Relaxed structures from a DFT study of these cases:
- the added Ru atom (originally bonded to 3 Ru) carrying 2 acac on Ru(0001) with an adatom
- the added Ru atom (originally bonded to 3 Ru) carrying 1 acac on Ru(0001) with an adatom
- the etch reaction Ru(s) + 2 Hacac(g) → Ru(acac)2(g) + H2(g) of bulk Ru (P63/mmc)
- the reaction Ru* + 2 Hacac(g) → Ru(acac)2(g) + H2(g) at the added Ru atom (originally bonded to 3 Ru) on Ru(0001) with an adatom
- the reaction Ru(acac)2* → Ru(acac)2(g) at the added Ru atom (originally bonded to 3 Ru) on Ru(0001) with an adatom
- the reaction Ru(acac)* + Hacac(g) → Ru(acac)2* + 0.5 H2(g) at the added Ru atom (originally bonded to 3 Ru) on Ru(0001) with an adatom

They can include metastable forms and reference structures, such as a clean host or a free molecule. Learned potentials proposed many of the starting structures, and made any amorphous part.

A slab (C10H14O4Ru76, net moment 0.9 μB), relaxed in r2SCAN+rVV10 with the first 25 atoms held:
104
Lattice="13.485 0 0 6.7425 11.6784 0 0 0 25" pbc="T T F"
Ru 0 0 6
Ru 2.697 0 6
Ru 5.394 0 6
Ru 8.091 0 6
Ru 10.788 0 6
Ru 1.349 2.336 6
Ru 4.045 2.336 6
Ru 6.742 2.336 6
Ru 9.44 2.336 6
Ru 12.137 2.336 6
Ru 2.697 4.671 6
Ru 5.394 4.671 6
Ru 8.091 4.671 6
Ru 10.788 4.671 6
Ru 13.485 4.671 6
Ru 4.045 7.007 6
Ru 6.742 7.007 6
Ru 9.44 7.007 6
Ru 12.137 7.007 6
Ru 14.834 7.007 6
Ru 5.394 9.343 6
Ru 8.091 9.343 6
Ru 10.788 9.343 6
Ru 13.485 9.343 6
Ru 16.182 9.343 6
Ru 8.085 1.547 8.032
Ru 2.695 1.556 8.049
Ru 9.423 3.884 8.037
Ru 12.162 3.877 8.04
Ru 10.779 6.238 8.043
Ru 12.14 8.581 8.03
Ru 14.833 8.556 8.05
Ru 17.527 8.563 8.045
Ru 10.783 1.55 8.056
Ru 13.486 1.549 8.068
Ru 5.392 1.555 8.059
Ru 4.047 3.892 8.065
Ru 6.739 3.893 8.054
Ru 14.845 3.89 8.056
Ru 5.394 6.226 8.052
Ru 8.087 6.239 8.065
Ru 13.502 6.238 8.059
Ru 16.17 6.228 8.064
Ru 6.743 8.563 8.053
Ru 9.443 8.552 8.069
Ru 8.092 10.894 8.055
Ru 10.787 10.895 8.054
Ru 13.486 10.896 8.062
Ru 16.182 10.902 8.055
Ru 18.878 10.904 8.055
Ru 10.852 4.602 10.049
Ru 2.697 0 10.104
Ru 1.362 2.298 10.103
Ru 4.053 2.322 10.104
Ru 6.713 2.317 10.098
Ru 12.164 2.314 10.102
Ru 9.434 2.366 10.145
Ru 2.737 4.654 10.118
Ru 5.387 4.665 10.099
Ru 13.5 4.659 10.11
Ru 4.062 7.029 10.097
Ru 6.7 7.031 10.108
Ru 12.107 7.01 10.067
Ru 8.09 9.35 10.103
Ru 10.789 9.363 10.103
Ru 13.472 9.363 10.098
Ru 16.201 9.354 10.097
Ru 18.867 9.352 10.103
Ru 6.749 11.66 10.109
Ru 12.137 11.67 10.105
Ru 14.836 11.676 10.106
Ru 17.525 11.652 10.11
Ru 8.059 4.672 10.157
Ru 9.431 7.005 10.157
Ru 14.82 7.024 10.223
O 10.973 3.832 11.987
C 9.72 3.193 12.159
H 2.492 4.194 12.244
C 8.582 4.122 12.314
O 13.435 5.061 12.289
Ru 11.531 5.798 12.25
O 9.562 6.397 12.321
C 8.532 5.533 12.405
C 14.527 5.833 12.362
H 7.08 7.133 12.519
C 14.48 7.251 12.517
H 7.692 3.638 12.706
H 15.427 7.709 12.784
C 15.74 5.096 12.852
H 16.617 5.738 12.913
O 12.136 7.593 12.942
C 13.335 8.018 12.918
H 10.632 1.434 12.994
H 6.445 5.529 12.982
C 7.319 6.179 13.016
C 9.82 2.125 13.226
H 14.486 9.825 13.157
H 8.89 1.556 13.281
H 12.719 10.03 13.281
C 13.559 9.375 13.512
H 15.515 4.685 13.844
H 7.549 6.431 14.058
H 10.015 2.583 14.205
H 13.615 9.269 14.602

A slab (C10H14O4Ru76, net moment 0.9 μB), relaxed in r2SCAN+rVV10 with the first 25 atoms held:
104
Lattice="13.485 0 0 6.7425 11.6784 0 0 0 25" pbc="T T F"
Ru 0 0 6
Ru 2.697 0 6
Ru 5.394 0 6
Ru 8.091 0 6
Ru 10.788 0 6
Ru 1.349 2.336 6
Ru 4.045 2.336 6
Ru 6.742 2.336 6
Ru 9.44 2.336 6
Ru 12.137 2.336 6
Ru 2.697 4.671 6
Ru 5.394 4.671 6
Ru 8.091 4.671 6
Ru 10.788 4.671 6
Ru 13.485 4.671 6
Ru 4.045 7.007 6
Ru 6.742 7.007 6
Ru 9.44 7.007 6
Ru 12.137 7.007 6
Ru 14.834 7.007 6
Ru 5.394 9.343 6
Ru 8.091 9.343 6
Ru 10.788 9.343 6
Ru 13.485 9.343 6
Ru 16.182 9.343 6
Ru 8.094 1.554 8.049
Ru 9.427 3.884 8.044
Ru 10.766 6.211 8.029
Ru 12.146 8.601 8.023
Ru 14.846 8.567 8.043
Ru 17.527 8.563 8.046
Ru 13.487 10.904 8.038
Ru 18.879 10.901 8.049
Ru 2.696 1.554 8.052
Ru 5.392 1.554 8.061
Ru 10.787 1.557 8.058
Ru 13.481 1.556 8.054
Ru 4.042 3.889 8.067
Ru 6.749 3.899 8.061
Ru 12.156 3.879 8.057
Ru 14.833 3.898 8.064
Ru 5.39 6.228 8.056
Ru 8.08 6.222 8.064
Ru 13.488 6.217 8.051
Ru 16.183 6.22 8.052
Ru 6.744 8.558 8.052
Ru 9.442 8.566 8.069
Ru 8.092 10.897 8.054
Ru 10.784 10.897 8.07
Ru 16.179 10.899 8.053
Ru 12.087 7.046 10.028
Ru 2.684 0 10.109
Ru 5.391 0.017 10.109
Ru 1.345 2.317 10.103
Ru 4.053 2.32 10.108
Ru 6.726 2.312 10.097
Ru 9.452 2.32 10.1
Ru 12.141 2.302 10.105
Ru 2.731 4.648 10.112
Ru 10.829 4.645 10.069
Ru 5.365 4.654 10.101
Ru 13.474 4.668 10.148
Ru 6.696 7.021 10.118
Ru 9.404 7.009 10.121
Ru 17.533 7.02 10.096
Ru 13.502 9.312 10.143
Ru 18.87 9.346 10.097
Ru 8.075 9.376 10.099
Ru 10.786 9.364 10.116
Ru 16.209 9.363 10.099
Ru 6.742 11.674 10.106
Ru 14.838 11.674 10.105
Ru 17.53 11.672 10.103
Ru 8.088 4.642 10.231
Ru 14.841 6.992 10.152
O 11.867 7.862 11.959
C 13.124 8.493 12.138
Ru 11.306 5.893 12.239
H 6.845 7.404 12.249
O 13.282 5.288 12.295
C 8.313 5.776 12.321
O 9.391 6.586 12.279
C 14.258 7.564 12.317
C 14.314 6.154 12.39
C 8.402 4.359 12.5
H 15.764 4.555 12.526
H 15.141 8.051 12.721
H 7.466 3.879 12.769
C 7.088 6.484 12.828
C 9.562 3.638 12.941
H 6.217 5.834 12.862
H 12.214 10.272 12.934
O 10.742 4.107 12.974
C 15.518 5.507 13.022
H 16.391 6.158 13.005
H 8.478 1.793 13.188
C 13.019 9.578 13.188
H 13.951 10.143 13.247
H 10.248 1.663 13.373
C 9.375 2.287 13.563
H 7.303 6.864 13.835
H 15.27 5.251 14.059
H 12.806 9.137 14.171
H 9.277 2.415 14.647

A slab (C10H14O4Ru76), relaxed in r2SCAN+rVV10 with the first 25 atoms held:
104
Lattice="13.485 0 0 6.7425 11.6784 0 0 0 25" pbc="T T F"
Ru 0 0 6
Ru 2.697 0 6
Ru 5.394 0 6
Ru 8.091 0 6
Ru 10.788 0 6
Ru 1.349 2.336 6
Ru 4.045 2.336 6
Ru 6.742 2.336 6
Ru 9.44 2.336 6
Ru 12.137 2.336 6
Ru 2.697 4.671 6
Ru 5.394 4.671 6
Ru 8.091 4.671 6
Ru 10.788 4.671 6
Ru 13.485 4.671 6
Ru 4.045 7.007 6
Ru 6.742 7.007 6
Ru 9.44 7.007 6
Ru 12.137 7.007 6
Ru 14.834 7.007 6
Ru 5.394 9.343 6
Ru 8.091 9.343 6
Ru 10.788 9.343 6
Ru 13.485 9.343 6
Ru 16.182 9.343 6
Ru 5.394 1.56 8.045
Ru 8.093 1.559 8.048
Ru 13.488 10.899 8.044
Ru 16.183 10.899 8.04
Ru 2.698 1.559 8.056
Ru 10.787 1.559 8.05
Ru 13.485 1.556 8.056
Ru 4.047 3.891 8.054
Ru 6.743 3.892 8.054
Ru 9.431 3.887 8.055
Ru 12.133 3.881 8.056
Ru 14.832 3.893 8.057
Ru 5.394 6.225 8.053
Ru 8.092 6.224 8.058
Ru 10.808 6.217 8.053
Ru 13.499 6.232 8.054
Ru 16.181 6.231 8.058
Ru 6.741 8.571 8.059
Ru 9.445 8.569 8.066
Ru 12.137 8.578 8.052
Ru 14.833 8.563 8.051
Ru 17.533 8.565 8.052
Ru 8.093 10.893 8.058
Ru 10.785 10.903 8.056
Ru 18.882 10.898 8.056
Ru 2.696 0.046 10.1
Ru 5.412 0.02 10.093
Ru 8.092 0 10.101
Ru 10.777 0.014 10.094
Ru 13.488 0.037 10.101
Ru 1.351 2.319 10.101
Ru 4.048 2.334 10.102
Ru 6.744 2.327 10.103
Ru 9.433 2.336 10.104
Ru 12.123 2.313 10.103
Ru 8.065 4.637 10.101
Ru 10.78 4.57 10.138
Ru 2.714 4.681 10.097
Ru 5.378 4.651 10.101
Ru 13.484 4.665 10.14
Ru 6.725 6.98 10.114
Ru 9.424 6.987 10.108
Ru 14.848 7.028 10.106
Ru 17.502 6.982 10.096
Ru 12.236 7.055 10.136
Ru 16.164 9.347 10.094
Ru 10.823 9.401 10.139
Ru 13.504 9.352 10.097
Ru 18.836 9.375 10.131
Ru 8.101 9.366 10.178
Ru 11.175 6.113 12.075
H 18.209 9.158 12.052
H 11.418 9.308 12.094
O 6.698 7.165 12.199
O 9.437 7.214 12.187
O 12.927 4.953 12.273
C 9.339 8.539 12.304
C 6.802 8.439 12.354
C 8.053 9.146 12.4
H 14.51 2.877 12.655
H 15.503 4.327 12.678
C 5.577 9.182 12.798
C 10.532 9.292 12.792
H 8.029 10.149 12.806
H 19.248 10.217 13.077
H 10.289 10.319 13.055
C 14.737 3.779 13.243
C 13.514 4.614 13.372
H 5.131 8.626 13.629
H 10.945 8.752 13.651
O 11.201 6.327 14.082
H 15.142 3.492 14.211
C 13.075 4.985 14.644
C 11.988 5.803 14.943
H 13.655 4.615 15.478
C 11.667 6.138 16.368
H 11.712 7.221 16.502
H 10.642 5.831 16.586
H 12.347 5.66 17.068

A slab (C10H14O4Ru76, net moment 0.9 μB), relaxed in r2SCAN+rVV10 with the first 25 atoms held:
104
Lattice="13.485 0 0 6.7425 11.6784 0 0 0 25" pbc="T T F"
Ru 0 0 6
Ru 2.697 0 6
Ru 5.394 0 6
Ru 8.091 0 6
Ru 10.788 0 6
Ru 1.349 2.336 6
Ru 4.045 2.336 6
Ru 6.742 2.336 6
Ru 9.44 2.336 6
Ru 12.137 2.336 6
Ru 2.697 4.671 6
Ru 5.394 4.671 6
Ru 8.091 4.671 6
Ru 10.788 4.671 6
Ru 13.485 4.671 6
Ru 4.045 7.007 6
Ru 6.742 7.007 6
Ru 9.44 7.007 6
Ru 12.137 7.007 6
Ru 14.834 7.007 6
Ru 5.394 9.343 6
Ru 8.091 9.343 6
Ru 10.788 9.343 6
Ru 13.485 9.343 6
Ru 16.182 9.343 6
Ru 6.73 3.894 8.032
Ru 9.423 3.883 8.037
Ru 12.141 3.88 8.043
Ru 14.849 3.887 8.03
Ru 16.175 6.233 8.049
Ru 10.787 6.258 8.039
Ru 17.528 8.562 8.045
Ru 10.786 10.899 8.049
Ru 10.795 1.548 8.065
Ru 2.692 1.558 8.054
Ru 5.391 1.556 8.059
Ru 8.09 1.554 8.054
Ru 13.477 1.566 8.069
Ru 4.043 3.896 8.062
Ru 5.396 6.227 8.055
Ru 8.082 6.228 8.056
Ru 13.502 6.238 8.059
Ru 6.745 8.561 8.055
Ru 9.433 8.569 8.068
Ru 12.139 8.575 8.056
Ru 14.827 8.553 8.064
Ru 8.087 10.903 8.054
Ru 13.485 10.901 8.065
Ru 16.18 10.901 8.052
Ru 18.878 10.901 8.053
Ru 10.759 4.761 10.049
Ru 2.697 0 10.104
Ru 5.386 0.013 10.104
Ru 1.367 2.326 10.103
Ru 4.039 2.34 10.105
Ru 6.711 2.319 10.098
Ru 2.707 4.649 10.098
Ru 13.474 4.645 10.067
Ru 5.394 4.675 10.107
Ru 8.115 4.651 10.146
Ru 4.064 7.017 10.097
Ru 6.716 7.015 10.11
Ru 9.435 7.042 10.102
Ru 12.133 7.026 10.11
Ru 5.396 9.327 10.102
Ru 16.209 9.346 10.096
Ru 8.078 9.357 10.109
Ru 10.762 9.373 10.103
Ru 13.49 9.385 10.118
Ru 17.53 11.629 10.108
Ru 6.748 11.673 10.103
Ru 14.824 11.675 10.099
Ru 9.423 2.308 10.156
Ru 12.131 2.328 10.158
Ru 14.84 6.988 10.225
O 10.157 5.247 11.987
C 8.976 4.483 12.159
Ru 12.138 4.747 12.25
H 12.966 9.399 12.245
O 11.67 2.743 12.322
C 9.21 3.033 12.313
O 12.451 6.764 12.287
C 10.407 2.283 12.405
C 13.665 7.326 12.359
H 11.067 0.226 12.524
C 14.869 6.577 12.517
H 8.346 2.504 12.707
H 15.739 7.168 12.784
O 13.995 4.375 12.943
C 14.962 5.201 12.917
C 13.631 8.745 12.851
H 14.625 9.184 12.911
H 9.36 0.479 12.983
C 10.359 0.91 13.019
H 7.916 6.154 13
C 8.105 5.104 13.23
H 3.616 5.305 13.168
H 2.919 3.665 13.265
H 7.146 4.585 13.287
C 2.765 4.716 13.511
H 13.165 8.752 13.845
H 10.69 0.985 14.061
H 8.602 5.041 14.208
H 16.179 4.801 14.601

A molecule (C10H14O4Ru, net moment 2 μB), relaxed in r2SCAN+rVV10:
29
C10H14O4Ru
Ru 0.009 -0.01 0.006
O -1.524 -1.178 0.398
C -2.249 -1.211 1.455
C -3.351 -2.226 1.427
C -2.064 -0.387 2.566
C -1.065 0.581 2.678
C -0.946 1.423 3.911
O -0.194 0.833 1.771
H -3.941 -2.215 2.34
H -2.925 -3.22 1.282
H -4.002 -2.031 0.573
H -2.741 -0.508 3.4
H 0.056 1.314 4.331
H -1.685 1.155 4.663
H -1.067 2.475 3.645
O 1.542 1.158 -0.386
C 2.254 1.206 -1.452
C 3.357 2.219 -1.423
C 2.058 0.394 -2.57
C 1.065 -0.582 -2.677
C 0.934 -1.41 -3.918
O 0.208 -0.849 -1.762
H 3.892 2.269 -2.369
H 4.06 1.966 -0.626
H 2.945 3.2 -1.184
H 2.723 0.528 -3.411
H 1.043 -2.466 -3.663
H 1.675 -1.144 -4.669
H -0.066 -1.284 -4.336

A molecule (C10H14O4Ru), relaxed in r2SCAN+rVV10:
29
C10H14O4Ru
Ru 0.639 -0.245 1.078
O 0.639 -2.229 0.78
C 0.968 -2.778 -0.318
C 0.858 -4.275 -0.351
C 1.427 -2.084 -1.452
C 1.625 -0.712 -1.563
C 2.163 -0.121 -2.832
O 1.392 0.178 -0.654
H 1.522 -4.707 0.402
H 1.113 -4.685 -1.326
H -0.158 -4.571 -0.087
H 1.669 -2.676 -2.324
H 2.411 -0.888 -3.562
H 3.053 0.471 -2.613
H 1.424 0.558 -3.261
O -1.281 -0.221 0.841
C -1.994 0.854 0.94
C -3.449 0.614 0.662
C -1.539 2.126 1.263
C -0.218 2.491 1.583
C 0.096 3.909 1.961
O 0.769 1.69 1.594
H -3.822 -0.176 1.316
H -3.573 0.264 -0.365
H -4.042 1.513 0.809
H -2.282 2.911 1.288
H 0.476 3.938 2.985
H -0.774 4.557 1.888
H 0.888 4.292 1.316

A molecule (C10H14O4Ru, net moment 4 μB), relaxed in r2SCAN+rVV10:
29
C10H14O4Ru
Ru -0.045 -0.034 0.062
O 1.075 0.937 1.548
C 0.945 2.111 2.026
C 1.944 2.487 3.083
C -0.037 3.032 1.64
C -1.022 2.815 0.669
C -2.013 3.901 0.358
O -1.164 1.741 -0.002
H 2.952 2.397 2.673
H 1.874 1.78 3.912
H 1.795 3.497 3.457
H -0.032 3.994 2.132
H -1.849 4.797 0.952
H -3.023 3.528 0.537
H -1.95 4.152 -0.703
O -0.864 -1.95 0.264
C -0.729 -2.976 -0.48
C -1.477 -4.197 -0.025
C 0.042 -3.028 -1.647
C 0.784 -1.967 -2.183
C 1.569 -2.173 -3.447
O 0.859 -0.8 -1.68
H -2.542 -3.965 0.036
H -1.152 -4.464 0.982
H -1.331 -5.046 -0.69
H 0.067 -3.968 -2.18
H 1.475 -3.185 -3.836
H 2.621 -1.954 -3.257
H 1.228 -1.462 -4.202

A molecule (C10H14O4Ru, net moment 4 μB), relaxed in r2SCAN+rVV10:
29
C10H14O4Ru
Ru -0.002 -0.088 -0.03
O 0.616 1.261 -1.52
C 1.744 1.365 -2.101
C 1.839 2.457 -3.129
C 2.857 0.553 -1.847
C 2.906 -0.498 -0.923
C 4.176 -1.283 -0.754
O 1.937 -0.868 -0.182
H 1.082 2.292 -3.898
H 2.821 2.507 -3.594
H 1.61 3.415 -2.659
H 3.756 0.754 -2.413
H 4.497 -1.227 0.288
H 4.975 -0.925 -1.399
H 3.98 -2.335 -0.97
O -1.769 -1.205 -0.152
C -2.758 -1.255 0.651
C -3.877 -2.165 0.231
C -2.856 -0.542 1.852
C -1.893 0.341 2.358
C -2.137 1.037 3.668
O -0.789 0.622 1.79
H -3.493 -3.18 0.116
H -4.7 -2.168 0.942
H -4.246 -1.851 -0.748
H -3.753 -0.684 2.439
H -1.33 0.789 4.36
H -2.103 2.117 3.513
H -3.091 0.764 4.112
